Relaxed surfaces of Mo2C (Pbcn)

Miller indices refer to the conventional cell with roughly a = 4.7 Å, b = 6.1 Å, c = 5.2 Å. A slab's termination, or an adsorbate's site, needn't be the most stable one. Unless it was free, the lattice is the bulk crystal's, which may come from another functional.

A (111) slab with CO added as an adsorbate (C13Mo24O), relaxed in RPBE with the first 23 atoms held:
38
Lattice="7.0846 0 0 3.2017 7.0343 0 0 0 23.4622" pbc="T T F"
Mo 3.618 4.366 6.273
Mo 7.89 4.005 6.843
C 9.265 5.647 6.848
C 7.685 1.887 6.887
Mo 5.64 2.055 7.058
Mo 2.643 1.811 7.389
C 5.791 6.783 7.646
Mo 3.691 6.949 7.676
C 4.13 3.307 7.833
Mo 7.852 6.705 8.035
Mo 5.667 4.758 8.244
Mo 2.632 4.448 8.838
Mo 7.568 2.58 9.099
Mo 4.661 2.289 9.602
Mo 2.424 0.355 9.819
C 4.533 0.21 10.066
C 6.095 3.788 10.071
Mo 6.639 0.043 10.282
Mo 7.53 5.224 10.68
C 0.989 1.478 10.892
C 2.552 5.057 10.896
Mo 4.661 4.912 11.143
Mo 2.424 2.978 11.36
Mo 6.581 2.678 11.872
Mo 4.415 0.819 12.075
Mo 1.367 0.518 12.731
Mo 9.496 5.662 12.919
C 2.986 1.959 13.076
Mo 6.598 5.347 13.273
C 4.489 5.499 13.271
Mo 4.421 3.466 13.583
Mo 1.413 3.061 13.992
C 6.45 3.386 14.02
C 8.058 6.759 14.049
Mo 6.307 1.286 14.303
Mo 3.366 0.947 14.751
C 1.131 1.162 15.138
O 1.857 0.613 16.097

A (111) slab with CO added as an adsorbate (C13Mo24O), relaxed in RPBE with the first 23 atoms held:
38
Lattice="7.0846 0 0 3.2017 7.0343 0 0 0 23.4622" pbc="T T F"
Mo 3.618 4.366 6.273
Mo 7.89 4.005 6.843
C 9.265 5.647 6.848
C 7.685 1.887 6.887
Mo 5.64 2.055 7.058
Mo 2.643 1.811 7.389
C 5.791 6.783 7.646
Mo 3.691 6.949 7.676
C 4.13 3.307 7.833
Mo 7.852 6.705 8.035
Mo 5.667 4.758 8.244
Mo 2.632 4.448 8.838
Mo 7.568 2.58 9.099
Mo 4.661 2.289 9.602
Mo 2.424 0.355 9.819
C 4.533 0.21 10.066
C 6.095 3.788 10.071
Mo 6.639 0.043 10.282
Mo 7.53 5.224 10.68
C 0.989 1.478 10.892
C 2.552 5.057 10.896
Mo 4.661 4.912 11.143
Mo 2.424 2.978 11.36
Mo 6.595 2.683 11.858
Mo 4.439 0.803 12.117
Mo 1.397 0.497 12.693
Mo 9.498 5.62 12.924
C 2.918 1.944 13.103
Mo 6.575 5.355 13.311
C 4.477 5.511 13.298
Mo 4.417 3.45 13.549
C 6.457 3.374 14.017
Mo 6.2 1.228 14.103
Mo 1.439 3.064 14.14
C 8.052 6.632 14.121
Mo 3.386 0.96 14.756
C 1.997 2.326 15.874
O 2.527 1.574 16.72

A (111) slab with CO added as an adsorbate (C13Mo24O), relaxed in RPBE with the first 23 atoms held:
38
Lattice="7.0846 0 0 3.2017 7.0343 0 0 0 23.4622" pbc="T T F"
Mo 3.618 4.366 6.273
Mo 7.89 4.005 6.843
C 9.265 5.647 6.848
C 7.685 1.887 6.887
Mo 5.64 2.055 7.058
Mo 2.643 1.811 7.389
C 5.791 6.783 7.646
Mo 3.691 6.949 7.676
C 4.13 3.307 7.833
Mo 7.852 6.705 8.035
Mo 5.667 4.758 8.244
Mo 2.632 4.448 8.838
Mo 7.568 2.58 9.099
Mo 4.661 2.289 9.602
Mo 2.424 0.355 9.819
C 4.533 0.21 10.066
C 6.095 3.788 10.071
Mo 6.639 0.043 10.282
Mo 7.53 5.224 10.68
C 0.989 1.478 10.892
C 2.552 5.057 10.896
Mo 4.661 4.912 11.143
Mo 2.424 2.978 11.36
Mo 6.61 2.707 11.865
Mo 4.462 0.817 12.145
Mo 1.394 0.509 12.701
Mo 9.515 5.58 12.933
C 2.946 1.929 13.125
Mo 6.606 5.342 13.279
C 4.508 5.518 13.309
Mo 4.441 3.463 13.577
Mo 1.453 3.191 13.915
C 6.497 3.368 14.049
Mo 6.261 1.23 14.116
C 8.096 6.626 14.128
Mo 3.502 0.962 14.77
C 4.071 2.243 16.224
O 4.403 2.962 17.093
